Relaxed structures: Fm-3m Al(111) on Pn-3m Cu2O(111)

13 cells of Al(111) on 3 of Cu2O(111), with [13-4] along [1-21]; the film is strained by +2.4% and +2.4% in the plane and −1.8% along its normal. The learned potential PET-MAD placed the film on the substrate, for up to three pairs of terminations. DFT then relaxed up to 6 Å on each side of the interface, with the rest of the substrate held and the rest of the film rigid, and the same atoms of each slab alone.

The interface (Al78Cu108O54), relaxed in r2SCAN+rVV10:
240
Lattice="0 10.3853 0 -8.9939 -5.1927 0 0 0 48" pbc="T T F"
O -8.992 1.224 7.214
O -2.996 1.224 7.214
O -5.994 6.417 7.214
Cu -6.023 -2.288 7.879
Cu -4.474 0.423 7.869
Cu -7.501 0.457 7.884
Cu -1.505 0.457 7.884
Cu -3.025 2.905 7.879
Cu -7.472 5.616 7.869
Cu -4.503 5.65 7.884
Cu -1.476 5.616 7.869
Cu -0.027 8.097 7.879
Cu -8.922 -2.834 8.105
Cu -5.925 2.359 8.105
Cu -2.926 7.552 8.105
O -5.995 -0.503 8.369
O -8.993 4.689 8.369
O -2.997 4.689 8.369
O -6.011 3.45 9.656
O -0.015 3.45 9.656
O -3.013 8.642 9.656
Cu -5.991 -0.231 10.206
Cu -3.005 -0.019 10.234
Cu -8.989 4.962 10.206
Cu -2.993 4.962 10.206
Cu -6.003 5.174 10.234
Cu -0.007 5.174 10.234
Cu -7.521 -2.577 10.336
Cu -4.493 -2.591 10.321
Cu -7.491 2.601 10.321
Cu -4.523 2.615 10.336
Cu -1.495 2.601 10.321
Cu -1.525 7.808 10.336
O -3.01 1.71 10.843
O -6.008 6.903 10.843
O -0.012 6.903 10.843
O -5.996 0 12.04
O 0 0 12.04
O -2.998 5.193 12.04
Cu -5.996 -3.462 12.652
Cu -7.495 -0.865 12.652
Cu -4.497 -0.865 12.652
Cu -1.499 -0.865 12.652
Cu -5.996 1.731 12.652
Cu -2.998 1.731 12.652
Cu 0 1.731 12.652
Cu -7.495 4.327 12.652
Cu -4.497 4.327 12.652
Cu -1.499 4.327 12.652
Cu -2.998 6.923 12.652
Cu 0 6.924 12.652
O -2.998 -1.731 13.264
O -5.996 3.462 13.264
O 0 3.462 13.264
O -5.996 -3.462 14.488
O -2.998 1.731 14.488
O 0 6.924 14.488
Cu -7.495 -4.327 15.1
Cu -5.996 -1.731 15.1
Cu -2.998 -1.731 15.1
Cu -7.495 0.865 15.1
Cu -4.497 0.865 15.1
Cu -1.499 0.865 15.1
Cu -5.996 3.462 15.1
Cu -2.998 3.462 15.1
Cu 0 3.462 15.1
Cu -4.497 6.058 15.1
Cu -1.499 6.058 15.1
Cu 0 8.654 15.1
O -5.996 0 15.712
O 0 0 15.712
O -2.998 5.193 15.712
O -2.998 -1.731 16.936
O -5.996 3.462 16.936
O 0 3.462 16.936
Cu -7.495 -2.596 17.548
Cu -4.497 -2.596 17.548
Cu -5.996 0 17.548
Cu -2.998 0 17.548
Cu 0 0 17.548
Cu -7.495 2.596 17.548
Cu -4.497 2.596 17.548
Cu -1.499 2.596 17.548
Cu -5.996 5.193 17.548
Cu -2.998 5.193 17.548
Cu 0 5.193 17.548
Cu -1.499 7.789 17.548
O -5.996 -3.462 18.16
O -2.998 1.731 18.16
O 0 6.924 18.16
O -5.996 0 19.384
O 0 0 19.384
O -2.998 5.193 19.384
Cu -5.996 -3.462 19.996
Cu -7.495 -0.865 19.996
Cu -4.497 -0.865 19.996
Cu -1.499 -0.865 19.996
Cu -5.996 1.731 19.996
Cu -2.998 1.731 19.996
Cu 0 1.731 19.996
Cu -7.495 4.327 19.996
Cu -4.497 4.327 19.996
Cu -1.499 4.327 19.996
Cu -2.998 6.923 19.996
Cu 0 6.924 19.996
O -2.998 -1.731 20.608
O -5.996 3.462 20.608
O 0 3.462 20.608
O -5.996 -3.462 21.832
O -2.998 1.731 21.832
O 0 6.923 21.832
Cu -7.495 -4.327 22.444
Cu -5.996 -1.731 22.444
Cu -2.998 -1.731 22.444
Cu -7.495 0.865 22.444
Cu -4.497 0.865 22.444
Cu -1.499 0.865 22.444
Cu -5.996 3.462 22.444
Cu -2.998 3.462 22.444
Cu 0 3.462 22.444
Cu -4.497 6.058 22.444
Cu -1.499 6.058 22.444
Cu 0 8.654 22.444
O -5.989 0.009 23.001
O -0.006 -0.004 22.981
O -2.99 5.188 22.988
O -3.11 -1.628 24.289
O -5.988 3.316 24.288
O -0.077 3.534 24.277
Cu -8.864 -5.114 24.786
Cu -4.641 -2.562 24.825
Cu -6.201 -0.19 24.793
Cu -1.578 2.618 24.843
Cu -6.047 5.104 24.826
Cu -0.139 5.316 24.83
Cu -3.205 5.363 24.779
Cu -7.592 -2.642 24.851
Cu -3.001 0.113 24.95
Cu -7.575 2.549 24.886
Cu -1.593 7.892 24.918
Cu -4.422 2.562 24.967
O -6.094 6.847 25.468
O -0.125 7.004 25.605
O -2.944 1.782 25.757
O -6.534 -0.5 26.525
O -3.607 5.646 26.509
O -8.691 5.318 26.574
Cu -1.336 -0.592 27.041
Cu -8.255 -1.052 27.07
Cu -4.677 4.202 27.067
Cu -7.397 4.117 27.212
Cu -3.321 7.439 27.205
Cu -5.798 6.524 27.432
O -3.055 -1.093 27.532
O -1.03 3.694 27.519
Cu -2.086 1.867 27.578
O -5.961 2.919 27.587
Cu -0.276 7.112 27.579
Cu -8.231 -3.562 27.748
Cu -6.652 1.009 27.704
Cu -5.397 -1.434 27.797
Cu -2.18 5.286 27.751
Al -2.842 -0.838 29.294
Al -1.128 3.763 29.337
Al -6.096 2.816 29.396
Al -7.37 -2.044 29.461
Al -8.21 0.73 29.534
Al -8.93 3.555 29.463
Al -6.852 5.554 29.491
Al -1.931 6.785 29.548
Al -0.756 1.006 29.572
Al -3.399 1.942 29.61
Al -3.939 4.727 29.553
Al -4.722 7.413 29.555
Al -5.462 0.063 29.712
Al -6.358 -3.255 31.765
Al -4.254 -1.282 31.8
Al -7.05 -0.474 31.826
Al -2.251 0.7 31.817
Al -7.722 2.355 31.752
Al -0.134 2.712 31.754
Al -2.834 3.533 31.796
Al -5.649 4.338 31.767
Al -8.441 5.136 31.799
Al -0.803 5.524 31.764
Al -3.565 6.306 31.817
Al -1.513 8.335 31.761
Al -4.98 1.605 31.855
Al -7.97 -3.665 34.045
Al -5.894 -1.668 34.045
Al -8.662 -0.869 34.045
Al -1.051 -0.469 34.045
Al -3.819 0.329 34.045
Al -6.586 1.128 34.045
Al -1.743 2.327 34.045
Al -4.511 3.126 34.045
Al -7.278 3.924 34.045
Al -2.435 5.123 34.045
Al -5.202 5.921 34.045
Al -0.359 7.12 34.045
Al -3.127 7.919 34.045
Al -7.508 -2.067 36.302
Al -2.666 -0.869 36.302
Al -5.433 -0.07 36.302
Al -8.2 0.729 36.302
Al -0.59 1.128 36.302
Al -3.357 1.927 36.302
Al -6.125 2.726 36.302
Al -8.892 3.525 36.302
Al -1.282 3.924 36.302
Al -4.049 4.723 36.302
Al -6.817 5.522 36.302
Al -1.974 6.72 36.302
Al -4.741 7.519 36.302
Al -6.354 -3.267 38.554
Al -4.279 -1.27 38.554
Al -7.046 -0.471 38.554
Al -2.203 0.727 38.554
Al -4.971 1.526 38.554
Al -7.738 2.325 38.554
Al -0.128 2.724 38.554
Al -2.895 3.523 38.554
Al -5.663 4.322 38.554
Al -8.43 5.121 38.554
Al -0.82 5.521 38.554
Al -3.587 6.319 38.554
Al -1.512 8.316 38.554
Al -7.975 -3.666 40.839
Al -5.899 -1.669 40.839
Al -8.666 -0.87 40.839
Al -1.056 -0.47 40.839
Al -3.823 0.329 40.839
Al -6.591 1.127 40.839
Al -1.748 2.326 40.839
Al -4.515 3.124 40.839
Al -7.283 3.923 40.839
Al -2.44 5.122 40.839
Al -5.207 5.921 40.839
Al -0.364 7.119 40.839
Al -3.132 7.918 40.839

The strained slab of Fm-3m Al(111) alone (Al78), relaxed in r2SCAN+rVV10:
78
Lattice="0 10.3853 0 -8.9939 -5.1927 0 0 0 25.6" pbc="T T F"
Al -7.507 -2.046 7.129
Al -2.664 -0.848 7.129
Al -5.432 -0.049 7.129
Al -8.199 0.75 7.129
Al -0.589 1.15 7.129
Al -3.356 1.948 7.129
Al -6.124 2.747 7.129
Al -8.891 3.546 7.129
Al -1.281 3.946 7.129
Al -4.048 4.745 7.129
Al -6.815 5.543 7.129
Al -1.973 6.742 7.129
Al -4.74 7.54 7.129
Al -6.35 -3.241 9.432
Al -4.274 -1.244 9.432
Al -7.042 -0.445 9.432
Al -2.199 0.753 9.432
Al -4.966 1.552 9.432
Al -7.734 2.351 9.432
Al -0.123 2.75 9.432
Al -2.891 3.549 9.432
Al -5.658 4.348 9.432
Al -8.425 5.147 9.432
Al -0.815 5.546 9.432
Al -3.583 6.345 9.432
Al -1.507 8.342 9.432
Al -7.975 -3.642 11.672
Al -5.899 -1.644 11.672
Al -8.666 -0.846 11.672
Al -1.056 -0.446 11.672
Al -3.823 0.353 11.672
Al -6.591 1.152 11.672
Al -1.748 2.35 11.672
Al -4.515 3.149 11.672
Al -7.283 3.948 11.672
Al -2.44 5.146 11.672
Al -5.207 5.945 11.672
Al -0.364 7.143 11.672
Al -3.132 7.942 11.672
Al -7.513 -2.044 13.928
Al -2.67 -0.846 13.928
Al -5.438 -0.047 13.928
Al -8.205 0.752 13.928
Al -0.595 1.152 13.928
Al -3.362 1.951 13.928
Al -6.13 2.749 13.928
Al -8.897 3.548 13.928
Al -1.287 3.948 13.928
Al -4.054 4.747 13.928
Al -6.821 5.545 13.928
Al -1.978 6.744 13.928
Al -4.746 7.543 13.928
Al -6.359 -3.244 16.18
Al -4.284 -1.246 16.18
Al -7.051 -0.448 16.18
Al -2.208 0.751 16.18
Al -4.976 1.55 16.18
Al -7.743 2.348 16.18
Al -0.133 2.748 16.18
Al -2.9 3.547 16.18
Al -5.667 4.345 16.18
Al -8.435 5.144 16.18
Al -0.825 5.544 16.18
Al -3.592 6.343 16.18
Al -1.516 8.34 16.18
Al -7.979 -3.643 18.465
Al -5.904 -1.645 18.465
Al -8.671 -0.846 18.465
Al -1.061 -0.447 18.465
Al -3.828 0.352 18.465
Al -6.596 1.151 18.465
Al -1.753 2.349 18.465
Al -4.52 3.148 18.465
Al -7.287 3.947 18.465
Al -2.445 5.145 18.465
Al -5.212 5.944 18.465
Al -0.369 7.142 18.465
Al -3.136 7.941 18.465
